Relaxed structures from a DFT study of the etch step (*Ge)GeI3 → *GeI + GeI2(g) (GeI2 leaving) on Ge(111), with one H on each top Ge atom

They can include metastable forms, forms that only their symmetry keeps from distorting, and reference structures, such as a clean host or a free molecule. Many lattices were held, and may come from another functional. Learned potentials proposed many of the starting structures, and made any amorphous part.

A slab (55 Ge, 17 H and 3 I atoms), relaxed in r2SCAN+rVV10 with the first 27 atoms held:
75
Lattice="11.9997 0 0 -5.9999 10.3921 0 0 0 25" pbc="T T F"
H 0 0 6
H 4 0 6
H 8 0 6
H -2 3.464 6
H 2 3.464 6
H 6 3.464 6
H -4 6.928 6
H 0 6.928 6
H 4 6.928 6
Ge 0 0 7.541
Ge 4 0 7.541
Ge 8 0 7.541
Ge -2 3.464 7.541
Ge 2 3.464 7.541
Ge 6 3.464 7.541
Ge -4 6.928 7.541
Ge 0 6.928 7.541
Ge 4 6.928 7.541
Ge 0 2.309 8.358
Ge 4 2.309 8.358
Ge 8 2.309 8.358
Ge -2 5.773 8.358
Ge 2 5.773 8.358
Ge 6 5.773 8.358
Ge -4 9.237 8.358
Ge 0 9.237 8.358
Ge 4 9.237 8.358
Ge -0.005 2.313 10.797
Ge 4.001 2.315 10.788
Ge 8.005 2.314 10.795
Ge -2 5.769 10.796
Ge 2 5.771 10.807
Ge 6.001 5.775 10.807
Ge -4.004 9.235 10.788
Ge 0.009 9.231 10.788
Ge 4.001 9.24 10.807
Ge 2.004 1.154 11.58
Ge 6.001 1.15 11.576
Ge 10.001 1.156 11.633
Ge 0 4.618 11.633
Ge 4.003 4.623 11.638
Ge 8.002 4.62 11.63
Ge -1.997 8.086 11.578
Ge 2.01 8.077 11.639
Ge 5.998 8.081 11.64
Ge 2.011 1.147 14.001
Ge 5.992 1.146 13.998
Ge -1.996 8.093 14
Ge 10.003 1.154 14.082
Ge 0.003 4.617 14.082
Ge 4.003 4.589 14.103
Ge 8.002 4.617 14.078
Ge 1.981 8.095 14.104
Ge 6.025 8.094 14.105
Ge 0.029 0.026 14.845
Ge 7.977 0.028 14.843
Ge 1.993 3.424 14.846
Ge 6.017 3.424 14.841
Ge -3.956 6.934 14.843
Ge -0.032 6.935 14.843
Ge -1.997 10.39 14.807
Ge -1.997 3.463 14.864
Ge 4.003 6.925 14.861
H 0.118 0.074 16.385
H 7.892 0.075 16.383
H 1.995 3.32 16.386
H 6.022 3.318 16.38
H -1.998 3.46 16.414
H -3.864 6.979 16.383
H -0.12 6.984 16.382
H -1.993 10.388 16.355
Ge 4.002 6.917 17.354
I 1.982 5.747 18.384
I 6.028 5.747 18.376
I 4.005 9.25 18.389

A slab (55 Ge, 17 H and 3 I atoms), relaxed in r2SCAN+rVV10 with the first 27 atoms held:
75
Lattice="11.9997 0 0 -5.9999 10.3921 0 0 0 25" pbc="T T F"
H 0 0 6
H 4 0 6
H 8 0 6
H -2 3.464 6
H 2 3.464 6
H 6 3.464 6
H -4 6.928 6
H 0 6.928 6
H 4 6.928 6
Ge 0 0 7.541
Ge 4 0 7.541
Ge 8 0 7.541
Ge -2 3.464 7.541
Ge 2 3.464 7.541
Ge 6 3.464 7.541
Ge -4 6.928 7.541
Ge 0 6.928 7.541
Ge 4 6.928 7.541
Ge 0 2.309 8.358
Ge 4 2.309 8.358
Ge 8 2.309 8.358
Ge -2 5.773 8.358
Ge 2 5.773 8.358
Ge 6 5.773 8.358
Ge -4 9.237 8.358
Ge 0 9.237 8.358
Ge 4 9.237 8.358
Ge 0.007 2.316 10.787
Ge 4.006 2.322 10.796
Ge 8.005 2.319 10.787
Ge -1.993 5.787 10.787
Ge 2.009 5.784 10.806
Ge 6.001 5.783 10.805
Ge -4.003 9.243 10.798
Ge 0.01 9.243 10.798
Ge 4.004 9.242 10.807
Ge 2.009 1.161 11.599
Ge 6.006 1.161 11.599
Ge 10.006 1.165 11.599
Ge 0.004 4.624 11.596
Ge 4.007 4.63 11.648
Ge 8.011 4.627 11.594
Ge -1.995 8.096 11.601
Ge 2.01 8.087 11.653
Ge 6 8.087 11.651
Ge 2.008 1.158 14.031
Ge 6.002 1.156 14.031
Ge 10.001 1.163 14.031
Ge -0.003 4.616 14.027
Ge 8.012 4.619 14.025
Ge -1.995 8.092 14.033
Ge 4.007 4.594 14.119
Ge 1.98 8.095 14.122
Ge 6.029 8.098 14.121
Ge 0.004 0.039 14.841
Ge 4.005 0.005 14.832
Ge 8.005 0.035 14.844
Ge 6.043 3.447 14.841
Ge -1.996 3.466 14.826
Ge 1.974 3.45 14.842
Ge -3.96 6.909 14.844
Ge -0.029 6.907 14.843
Ge 4.006 6.929 14.878
H 4.008 0.003 16.381
H 0.007 0.121 16.383
H 8.009 0.114 16.386
H 1.902 3.407 16.383
H 6.121 3.404 16.381
H -1.995 3.466 16.375
H -3.887 6.862 16.385
H -0.099 6.86 16.384
Ge 4.01 6.924 17.389
I 4.022 4.592 18.426
I 1.983 8.07 18.431
I 6.019 8.101 18.434

A slab (55 Ge, 17 H and 3 I atoms), relaxed in r2SCAN+rVV10 with the first 27 atoms held:
75
Lattice="11.9997 0 0 -5.9999 10.3921 0 0 0 27.5" pbc="T T F"
H 0 0 6
H 4 0 6
H 8 0 6
H -2 3.464 6
H 2 3.464 6
H 6 3.464 6
H -4 6.928 6
H 0 6.928 6
H 4 6.928 6
Ge 0 0 7.541
Ge 4 0 7.541
Ge 8 0 7.541
Ge -2 3.464 7.541
Ge 2 3.464 7.541
Ge 6 3.464 7.541
Ge -4 6.928 7.541
Ge 0 6.928 7.541
Ge 4 6.928 7.541
Ge 0 2.309 8.358
Ge 4 2.309 8.358
Ge 8 2.309 8.358
Ge -2 5.773 8.358
Ge 2 5.773 8.358
Ge 6 5.773 8.358
Ge -4 9.237 8.358
Ge 0 9.237 8.358
Ge 4 9.237 8.358
Ge -0.004 2.313 10.795
Ge 4.003 2.316 10.788
Ge 8.007 2.312 10.795
Ge -1.998 5.765 10.795
Ge 2 5.771 10.809
Ge 6.003 5.772 10.809
Ge -4.006 9.233 10.788
Ge 0.008 9.231 10.788
Ge 4.002 9.238 10.808
Ge 2.005 1.154 11.576
Ge 6.002 1.151 11.577
Ge 10.004 1.155 11.633
Ge 0.003 4.617 11.636
Ge 4.004 4.623 11.641
Ge 8.004 4.616 11.634
Ge -1.999 8.082 11.576
Ge 2.009 8.078 11.641
Ge 5.997 8.078 11.643
Ge 2.014 1.147 13.995
Ge 5.995 1.143 13.997
Ge -2 8.089 13.996
Ge 10.005 1.151 14.082
Ge 0.006 4.617 14.086
Ge 4.005 4.586 14.105
Ge 8.003 4.615 14.084
Ge 1.982 8.092 14.106
Ge 6.023 8.09 14.108
Ge 0.033 0.024 14.842
Ge 7.98 0.024 14.845
Ge 1.995 3.421 14.847
Ge 6.017 3.419 14.843
Ge -3.959 6.931 14.848
Ge -0.035 6.936 14.841
Ge -1.996 10.387 14.799
Ge -1.995 3.46 14.864
Ge 4.003 6.92 14.861
H -1.994 10.386 16.347
H 0.129 0.081 16.381
H 7.895 0.074 16.385
H 2 3.317 16.386
H 6.02 3.307 16.381
H -1.992 3.458 16.414
H -3.865 6.982 16.387
H -0.127 6.991 16.38
Ge 3.999 6.913 17.349
I 6.004 5.709 18.368
I 1.954 5.781 18.372
I 4.045 9.248 18.375

A slab (55 Ge, 17 H and 3 I atoms), relaxed in r2SCAN+rVV10 with the first 27 atoms held:
75
Lattice="11.9997 0 0 -5.9999 10.3921 0 0 0 27.5" pbc="T T F"
H 0 0 6
H 4 0 6
H 8 0 6
H -2 3.464 6
H 2 3.464 6
H 6 3.464 6
H -4 6.928 6
H 0 6.928 6
H 4 6.928 6
Ge 0 0 7.541
Ge 4 0 7.541
Ge 8 0 7.541
Ge -2 3.464 7.541
Ge 2 3.464 7.541
Ge 6 3.464 7.541
Ge -4 6.928 7.541
Ge 0 6.928 7.541
Ge 4 6.928 7.541
Ge 0 2.309 8.358
Ge 4 2.309 8.358
Ge 8 2.309 8.358
Ge -2 5.773 8.358
Ge 2 5.773 8.358
Ge 6 5.773 8.358
Ge -4 9.237 8.358
Ge 0 9.237 8.358
Ge 4 9.237 8.358
Ge 0.006 2.305 10.799
Ge 4.003 2.299 10.794
Ge 8.007 2.312 10.799
Ge -1.999 5.766 10.799
Ge 2.002 5.766 10.795
Ge 6.011 5.767 10.801
Ge -3.991 9.24 10.795
Ge 0.003 9.238 10.783
Ge 4.007 9.239 10.795
Ge 6.01 1.149 11.604
Ge 2.005 1.152 11.63
Ge 10.006 1.153 11.622
Ge 0.004 4.613 11.621
Ge 4.007 4.612 11.607
Ge 8.006 4.616 11.648
Ge -1.988 8.08 11.599
Ge 2.004 8.081 11.592
Ge 6.009 8.08 11.609
Ge 6.009 1.141 14.04
Ge -1.977 8.089 14.034
Ge 1.977 8.099 14.036
Ge 2.013 1.149 14.075
Ge 10.011 1.149 14.066
Ge 0.011 4.615 14.065
Ge 4.01 4.572 14.057
Ge 8.01 4.617 14.103
Ge 6.047 8.098 14.06
Ge 4.008 6.923 14.715
Ge 0.01 0.003 14.869
Ge 8.009 0.003 14.854
Ge 6.012 3.433 14.859
Ge -1.982 3.455 14.861
Ge 2.002 3.456 14.867
Ge -3.958 6.94 14.854
Ge 0.005 6.922 14.852
Ge -1.982 10.385 14.852
H -1.965 3.443 16.41
H 5.956 3.353 16.404
H 2.02 3.461 16.414
H 0.004 6.943 16.399
H -3.908 7.036 16.397
H -5.986 10.378 16.415
H -1.964 10.371 16.399
H 1.992 10.383 16.4
I 3.84 7 17.321
Ge 6.412 5.587 18.06
I 7.279 7.48 19.618
I 5.322 3.883 19.692

A slab (55 Ge, 17 H and 3 I atoms), relaxed in r2SCAN+rVV10 with the first 27 atoms held:
75
Lattice="11.9997 0 0 -5.9999 10.3921 0 0 0 27.5" pbc="T T F"
H 0 0 6
H 4 0 6
H 8 0 6
H -2 3.464 6
H 2 3.464 6
H 6 3.464 6
H -4 6.928 6
H 0 6.928 6
H 4 6.928 6
Ge 0 0 7.541
Ge 4 0 7.541
Ge 8 0 7.541
Ge -2 3.464 7.541
Ge 2 3.464 7.541
Ge 6 3.464 7.541
Ge -4 6.928 7.541
Ge 0 6.928 7.541
Ge 4 6.928 7.541
Ge 0 2.309 8.358
Ge 4 2.309 8.358
Ge 8 2.309 8.358
Ge -2 5.773 8.358
Ge 2 5.773 8.358
Ge 6 5.773 8.358
Ge -4 9.237 8.358
Ge 0 9.237 8.358
Ge 4 9.237 8.358
Ge 0 2.311 10.798
Ge 3.998 2.306 10.794
Ge 8.002 2.318 10.8
Ge -2.005 5.771 10.8
Ge 1.996 5.772 10.795
Ge 6.006 5.773 10.799
Ge -3.996 9.244 10.794
Ge -0.005 9.242 10.784
Ge 4.001 9.245 10.795
Ge 2 1.157 11.625
Ge 6.003 1.154 11.603
Ge 10.001 1.158 11.623
Ge -0.002 4.618 11.622
Ge 4.001 4.619 11.606
Ge 8 4.621 11.649
Ge -1.997 8.084 11.605
Ge 1.997 8.086 11.593
Ge 6.002 8.086 11.608
Ge 6 1.144 14.041
Ge -1.993 8.094 14.043
Ge 1.968 8.106 14.036
Ge 2.003 1.158 14.07
Ge 10.003 1.158 14.068
Ge 0.001 4.622 14.066
Ge 4 4.582 14.056
Ge 7.998 4.625 14.104
Ge 6.035 8.109 14.057
Ge 3.998 6.932 14.717
Ge 0.002 0.013 14.872
Ge 4.005 0.002 14.853
Ge 8.002 0.009 14.856
Ge 6.001 3.438 14.854
Ge -1.994 3.466 14.865
Ge 1.994 3.465 14.868
Ge -3.977 6.945 14.86
Ge -0.005 6.931 14.852
H 5.944 3.354 16.398
H -1.976 3.456 16.414
H 2.016 3.468 16.414
H 0.001 6.95 16.399
H -3.938 7.031 16.404
H -5.99 10.384 16.418
H -1.98 10.385 16.399
H 1.988 10.387 16.403
I 3.844 7.009 17.323
Ge 6.367 5.528 18.08
I 7.276 7.398 19.643
I 5.203 3.871 19.709

A slab (55 Ge, 17 H and 3 I atoms), relaxed in r2SCAN+rVV10 with the first 27 atoms held:
75
Lattice="11.9997 0 0 -5.9999 10.3921 0 0 0 27.5" pbc="T T F"
H 0 0 6
H 4 0 6
H 8 0 6
H -2 3.464 6
H 2 3.464 6
H 6 3.464 6
H -4 6.928 6
H 0 6.928 6
H 4 6.928 6
Ge 0 0 7.541
Ge 4 0 7.541
Ge 8 0 7.541
Ge -2 3.464 7.541
Ge 2 3.464 7.541
Ge 6 3.464 7.541
Ge -4 6.928 7.541
Ge 0 6.928 7.541
Ge 4 6.928 7.541
Ge 0 2.309 8.358
Ge 4 2.309 8.358
Ge 8 2.309 8.358
Ge -2 5.773 8.358
Ge 2 5.773 8.358
Ge 6 5.773 8.358
Ge -4 9.237 8.358
Ge 0 9.237 8.358
Ge 4 9.237 8.358
Ge -0.004 2.316 10.805
Ge 3.998 2.311 10.791
Ge 8.006 2.308 10.799
Ge -1.99 5.78 10.798
Ge 2.001 5.776 10.796
Ge 5.997 5.776 10.79
Ge -4 9.242 10.791
Ge -0.003 9.249 10.79
Ge 4.003 9.245 10.795
Ge 1.999 1.158 11.61
Ge 6 1.164 11.612
Ge 10.004 1.156 11.646
Ge 0.007 4.624 11.641
Ge 4.003 4.619 11.61
Ge 8.003 4.625 11.595
Ge -1.999 8.091 11.607
Ge 2.001 8.091 11.595
Ge 6.002 8.083 11.609
Ge 2.005 1.159 14.049
Ge 7.983 4.641 14.036
Ge -1.998 8.095 14.046
Ge 1.983 8.104 14.033
Ge 10.006 1.124 14.107
Ge 6.002 1.161 14.053
Ge 0.042 4.645 14.099
Ge 4.006 4.6 14.057
Ge 6.016 8.093 14.057
Ge -1.999 3.478 14.749
Ge 4.003 0.008 14.842
Ge 3.992 6.932 14.78
Ge 2.023 3.449 14.879
Ge 6.012 3.465 14.855
Ge -3.988 6.936 14.851
Ge 0.001 6.962 14.858
Ge -5.97 10.388 14.876
Ge 1.983 10.39 14.868
H 4.004 0.004 16.39
H 2.057 3.424 16.421
H 6.028 3.467 16.402
H 9.903 3.55 16.358
H -3.978 6.922 16.399
H 0.006 7.01 16.399
H -5.931 10.369 16.419
H 1.943 10.358 16.41
I 3.943 6.933 17.338
Ge 9.589 3.761 18.241
I -0.02 4.697 18.642
I 9.933 1.218 18.652

A slab (55 Ge, 17 H and 3 I atoms), relaxed in r2SCAN+rVV10 with the first 27 atoms held:
75
Lattice="11.9997 0 0 -5.9999 10.3921 0 0 0 27.5" pbc="T T F"
H 0 0 6
H 4 0 6
H 8 0 6
H -2 3.464 6
H 2 3.464 6
H 6 3.464 6
H -4 6.928 6
H 0 6.928 6
H 4 6.928 6
Ge 0 0 7.541
Ge 4 0 7.541
Ge 8 0 7.541
Ge -2 3.464 7.541
Ge 2 3.464 7.541
Ge 6 3.464 7.541
Ge -4 6.928 7.541
Ge 0 6.928 7.541
Ge 4 6.928 7.541
Ge 0 2.309 8.358
Ge 4 2.309 8.358
Ge 8 2.309 8.358
Ge -2 5.773 8.358
Ge 2 5.773 8.358
Ge 6 5.773 8.358
Ge -4 9.237 8.358
Ge 0 9.237 8.358
Ge 4 9.237 8.358
Ge 0.003 2.312 10.804
Ge 4.006 2.306 10.791
Ge 8.009 2.307 10.799
Ge -1.987 5.777 10.798
Ge 2.005 5.773 10.795
Ge 6 5.777 10.79
Ge -3.987 9.238 10.791
Ge 0.009 9.242 10.791
Ge 4.013 9.243 10.795
Ge 2.007 1.153 11.608
Ge 6.008 1.157 11.614
Ge 10.007 1.154 11.64
Ge 0.009 4.62 11.638
Ge 4.007 4.615 11.608
Ge 8.004 4.623 11.596
Ge -1.986 8.086 11.613
Ge 2.013 8.085 11.598
Ge 6.013 8.084 11.61
Ge 2.012 1.149 14.046
Ge 7.983 4.637 14.037
Ge 1.988 8.094 14.039
Ge 10.004 1.121 14.1
Ge 6.007 1.155 14.055
Ge 0.04 4.635 14.098
Ge 4.008 4.597 14.055
Ge -1.987 8.087 14.053
Ge 6.022 8.094 14.056
Ge 4.011 0 14.847
Ge -2.002 3.472 14.756
Ge 4.002 6.928 14.781
Ge 2.024 3.442 14.867
Ge 6.011 3.459 14.856
Ge -3.984 6.935 14.85
Ge 0.008 6.947 14.868
Ge -5.97 10.389 14.87
Ge 1.987 10.382 14.871
H 2.059 3.415 16.408
H 6.025 3.458 16.404
H 9.895 3.536 16.368
H -3.975 6.918 16.398
H 0.013 6.99 16.41
H -5.934 10.372 16.412
H -1.99 10.389 16.395
H 1.951 10.352 16.413
I 3.974 6.943 17.34
Ge 9.652 3.702 18.271
I 9.955 1.149 18.647
I 0.067 4.59 18.627

A slab (54 Ge, 17 H and 1 I atoms), relaxed in r2SCAN+rVV10 with the first 27 atoms held:
72
Lattice="11.9997 0 0 -5.9999 10.3921 0 0 0 27.5" pbc="T T F"
H 0 0 6
H 4 0 6
H 8 0 6
H -2 3.464 6
H 2 3.464 6
H 6 3.464 6
H -4 6.928 6
H 0 6.928 6
H 4 6.928 6
Ge 0 0 7.541
Ge 4 0 7.541
Ge 8 0 7.541
Ge -2 3.464 7.541
Ge 2 3.464 7.541
Ge 6 3.464 7.541
Ge -4 6.928 7.541
Ge 0 6.928 7.541
Ge 4 6.928 7.541
Ge 0 2.309 8.358
Ge 4 2.309 8.358
Ge 8 2.309 8.358
Ge -2 5.773 8.358
Ge 2 5.773 8.358
Ge 6 5.773 8.358
Ge -4 9.237 8.358
Ge 0 9.237 8.358
Ge 4 9.237 8.358
Ge 0 2.31 10.798
Ge 4.003 2.305 10.793
Ge 8.004 2.307 10.798
Ge -1.996 5.771 10.797
Ge 1.999 5.773 10.795
Ge 6.006 5.772 10.796
Ge -3.993 9.241 10.794
Ge -0.001 9.239 10.794
Ge 4.003 9.239 10.797
Ge 2.002 1.156 11.616
Ge 6.004 1.154 11.617
Ge 10.004 1.153 11.627
Ge 0.004 4.617 11.624
Ge 4.003 4.617 11.604
Ge 8.005 4.616 11.62
Ge -1.996 8.08 11.616
Ge 2.002 8.083 11.608
Ge 6.007 8.083 11.606
Ge 4.002 4.593 14.05
Ge 2.001 1.157 14.06
Ge 6.004 1.156 14.061
Ge 10.002 1.153 14.073
Ge 0.001 4.62 14.069
Ge 8.002 4.62 14.064
Ge -1.999 8.085 14.059
Ge 1.984 8.093 14.056
Ge 6.022 8.094 14.053
Ge 4.003 0.001 14.845
Ge 4.006 6.923 14.775
Ge 0.006 0.003 14.861
Ge 8.003 0.002 14.861
Ge -1.999 3.465 14.856
Ge 1.999 3.464 14.857
Ge 6.007 3.463 14.858
Ge -3.993 6.926 14.856
Ge -0.002 6.929 14.857
H -1.997 3.466 16.405
H 2.015 3.457 16.404
H 6.001 3.458 16.406
H -3.991 6.933 16.404
H 0.003 6.938 16.405
H -5.981 10.384 16.408
H -1.994 10.389 16.394
H 1.996 10.385 16.409
I 4.029 6.902 17.342

A slab (54 Ge, 17 H and 1 I atoms), relaxed in r2SCAN+rVV10 with the first 27 atoms held:
72
Lattice="11.9997 0 0 -5.9999 10.3921 0 0 0 27.5" pbc="T T F"
H 0 0 6
H 4 0 6
H 8 0 6
H -2 3.464 6
H 2 3.464 6
H 6 3.464 6
H -4 6.928 6
H 0 6.928 6
H 4 6.928 6
Ge 0 0 7.541
Ge 4 0 7.541
Ge 8 0 7.541
Ge -2 3.464 7.541
Ge 2 3.464 7.541
Ge 6 3.464 7.541
Ge -4 6.928 7.541
Ge 0 6.928 7.541
Ge 4 6.928 7.541
Ge 0 2.309 8.358
Ge 4 2.309 8.358
Ge 8 2.309 8.358
Ge -2 5.773 8.358
Ge 2 5.773 8.358
Ge 6 5.773 8.358
Ge -4 9.237 8.358
Ge 0 9.237 8.358
Ge 4 9.237 8.358
Ge 0.004 2.307 10.797
Ge 4.003 2.305 10.792
Ge 8.004 2.306 10.796
Ge -1.999 5.768 10.798
Ge 1.998 5.772 10.796
Ge 6.005 5.77 10.796
Ge -3.992 9.236 10.794
Ge 0.001 9.236 10.793
Ge 4.004 9.237 10.796
Ge 2.005 1.153 11.613
Ge 6.005 1.152 11.612
Ge 10.005 1.152 11.621
Ge 0.002 4.614 11.621
Ge 4.002 4.616 11.605
Ge 8.003 4.613 11.622
Ge -1.994 8.077 11.616
Ge 2.004 8.082 11.609
Ge 6.007 8.079 11.609
Ge 2.005 1.157 14.054
Ge 6.003 1.154 14.054
Ge 10.004 1.151 14.066
Ge 0.003 4.617 14.065
Ge 4.001 4.597 14.051
Ge 7.999 4.618 14.065
Ge -1.993 8.08 14.058
Ge 1.985 8.094 14.053
Ge 6.028 8.094 14.055
Ge -1.999 3.462 14.845
Ge 4.005 6.928 14.772
Ge -1.995 10.389 14.839
Ge 0.009 0.006 14.854
Ge 8.003 0.004 14.857
Ge 2.001 3.461 14.854
Ge 6.004 3.459 14.854
Ge -3.987 6.923 14.856
Ge 0.003 6.923 14.856
H 2.013 3.449 16.402
H -1.996 3.462 16.395
H 6 3.451 16.402
H -3.985 6.927 16.403
H 0.004 6.932 16.403
H -5.977 10.391 16.402
H -1.992 10.39 16.388
H 1.994 10.389 16.404
I 3.981 6.915 17.339
